Relaxed surfaces of TbEr3Br6 (P2/m)

Miller indices refer to the conventional cell with roughly a = 13.1 Å, b = 3.9 Å, c = 13.2 Å, beta = 90.2°. A slab's termination, or an adsorbate's site, needn't be the most stable one. Unless it was free, the lattice is the bulk crystal's, which may come from another functional.

A (101) slab (36 Br, 18 Er and 6 Tb atoms), relaxed in r2SCAN+rVV10 with the first 22 atoms held:
60
Lattice="3.8776 0 0 0 18.6042 0 0 0 43.0037" pbc="T T F"
Br 0 1.092 16.591
Br 0 8.092 17.052
Br 1.939 17.233 18.458
Br 1.939 11.36 18.962
Er 1.939 8.63 19.051
Br 1.939 2.371 19.344
Er 0 0.266 19.884
Br 1.939 6.128 20.154
Br 0 14.085 20.345
Er 1.939 16.076 20.932
Tb 0 10.851 21.121
Tb 0 7.518 21.883
Er 1.939 2.293 22.071
Br 0 4.284 22.658
Br 1.939 12.241 22.85
Er 0 18.102 23.12
Br 1.939 15.998 23.66
Br 1.939 7.009 24.041
Er 1.939 9.739 23.952
Br 1.939 1.136 24.546
Br 0 10.277 25.952
Br 0 17.277 26.413
Br 0 17.44 7.706
Br 1.939 8.13 9.104
Br 1.939 2.104 9.592
Er 1.939 17.962 9.651
Br 1.939 11.692 9.951
Er 0 9.636 10.658
Br 0 4.915 10.915
Br 1.939 15.485 10.855
Er 1.939 6.857 11.583
Tb 0 1.595 11.74
Tb 0 16.921 12.542
Er 1.939 11.703 12.729
Br 1.939 3.038 13.442
Br 0 13.646 13.392
Er 0 8.88 13.834
Br 1.939 6.766 14.314
Er 1.939 0.546 14.585
Br 1.939 16.418 14.711
Br 1.939 10.55 15.209
Br 1.939 7.819 27.795
Br 1.939 1.951 28.293
Er 1.939 17.823 28.418
Br 1.939 11.603 28.69
Er 0 9.488 29.17
Br 0 4.723 29.612
Br 1.939 15.331 29.562
Er 1.939 6.666 30.275
Tb 0 1.448 30.461
Tb 0 16.774 31.264
Er 1.939 11.512 31.421
Br 1.939 2.884 32.149
Br 0 13.454 32.089
Er 0 8.733 32.346
Br 1.939 6.677 33.052
Er 1.939 0.407 33.353
Br 1.939 16.265 33.412
Br 1.939 10.239 33.899
Br 0 0.929 35.297
